Relaxed structures: TiAg2

In TiAg2, every Ag atom was replaced by Cu or Cd. Each began in the structure of TiAg2, and the atoms and the lattice relaxed within its symmetry.

TiAg2 (P6/mmm), relaxed in LDA (GPAW):
{"group": "P6/mmm", "cell": {"a": 4.555, "c": 2.653}, "sites": [["Ag", "2d", "1/3", "2/3", 0.5], ["Ti", "1a", 0, 0, 0]]}

TiAg2 (P6/mmm), relaxed in MS2 (VASP):
{"group": "P6/mmm", "cell": {"a": 4.622, "c": 2.697}, "sites": [["Ag", "2d", "1/3", "2/3", 0.5], ["Ti", "1a", 0, 0, 0]]}

TiAg2 (P6/mmm), relaxed in rMS-RPBEl (VASP):
{"group": "P6/mmm", "cell": {"a": 4.654, "c": 2.719}, "sites": [["Ag", "2d", "1/3", "2/3", 0.5], ["Ti", "1a", 0, 0, 0]]}

TiAg2 (P6/mmm), relaxed in optB88-vdW (SIESTA):
{"group": "P6/mmm", "cell": {"a": 4.693, "c": 2.723}, "sites": [["Ag", "2d", "1/3", "2/3", 0.5], ["Ti", "1a", 0, 0, 0]]}

TiCu2 (P6/mmm), relaxed in LDA (GPAW):
{"group": "P6/mmm", "cell": {"a": 4.159, "c": 2.476}, "sites": [["Cu", "2d", "1/3", "2/3", 0.5], ["Ti", "1a", 0, 0, 0]]}

TiCu2 (P6/mmm), relaxed in MS2 (VASP):
{"group": "P6/mmm", "cell": {"a": 4.187, "c": 2.525}, "sites": [["Cu", "2d", "1/3", "2/3", 0.5], ["Ti", "1a", 0, 0, 0]]}

TiCu2 (P6/mmm), relaxed in rMS-RPBEl (VASP):
{"group": "P6/mmm", "cell": {"a": 4.226, "c": 2.549}, "sites": [["Cu", "2d", "1/3", "2/3", 0.5], ["Ti", "1a", 0, 0, 0]]}

TiCu2 (P6/mmm), relaxed in optB88-vdW (SIESTA):
{"group": "P6/mmm", "cell": {"a": 4.245, "c": 2.534}, "sites": [["Cu", "2d", "1/3", "2/3", 0.5], ["Ti", "1a", 0, 0, 0]]}

TiCd2 (P6/mmm), spin-polarized, relaxed in LDA (GPAW):
{"group": "P6/mmm", "cell": {"a": 4.625, "c": 2.91}, "sites": [["Cd", "2d", "1/3", "2/3", 0.5], ["Ti", "1a", 0, 0, 0]]}

TiCd2 (P6/mmm), spin-polarized, relaxed in MS2 (VASP):
{"group": "P6/mmm", "cell": {"a": 4.716, "c": 2.983}, "sites": [["Cd", "2d", "1/3", "2/3", 0.5], ["Ti", "1a", 0, 0, 0]]}

TiCd2 (P6/mmm), spin-polarized, relaxed in rMS-RPBEl (VASP):
{"group": "P6/mmm", "cell": {"a": 4.768, "c": 3.033}, "sites": [["Cd", "2d", "1/3", "2/3", 0.5], ["Ti", "1a", 0, 0, 0]]}

TiCd2 (P6/mmm), spin-polarized, relaxed in optB88-vdW (SIESTA):
{"group": "P6/mmm", "cell": {"a": 4.78, "c": 2.981}, "sites": [["Cd", "2d", "1/3", "2/3", 0.5], ["Ti", "1a", 0, 0, 0]]}

TiCu2 (P6/mmm), held on the lattice of TiAg2, relaxed in r2SCAN (VASP):
{"group": "P6/mmm", "cell": {"a": 4.663, "c": 2.705}, "sites": [["Cu", "2d", "1/3", "2/3", 0.5], ["Ti", "1a", 0, 0, 0]]}

TiCu2 (P6/mmm), held on the lattice of TiAg2, relaxed in PBEsol (VASP):
{"group": "P6/mmm", "cell": {"a": 4.607, "c": 2.684}, "sites": [["Cu", "2d", "1/3", "2/3", 0.5], ["Ti", "1a", 0, 0, 0]]}

TiCu2 (P6/mmm), held on the lattice of TiAg2, relaxed in LDA (GPAW):
{"group": "P6/mmm", "cell": {"a": 4.555, "c": 2.653}, "sites": [["Cu", "2d", "1/3", "2/3", 0.5], ["Ti", "1a", 0, 0, 0]]}

TiCu2 (P6/mmm), held on the lattice of TiAg2, relaxed in MS2 (VASP):
{"group": "P6/mmm", "cell": {"a": 4.622, "c": 2.697}, "sites": [["Cu", "2d", "1/3", "2/3", 0.5], ["Ti", "1a", 0, 0, 0]]}

TiCu2 (P6/mmm), held on the lattice of TiAg2, relaxed in rMS-RPBEl (VASP):
{"group": "P6/mmm", "cell": {"a": 4.654, "c": 2.719}, "sites": [["Cu", "2d", "1/3", "2/3", 0.5], ["Ti", "1a", 0, 0, 0]]}

TiCu2 (P6/mmm), held on the lattice of TiAg2, relaxed in optB88-vdW (SIESTA):
{"group": "P6/mmm", "cell": {"a": 4.693, "c": 2.723}, "sites": [["Cu", "2d", "1/3", "2/3", 0.5], ["Ti", "1a", 0, 0, 0]]}
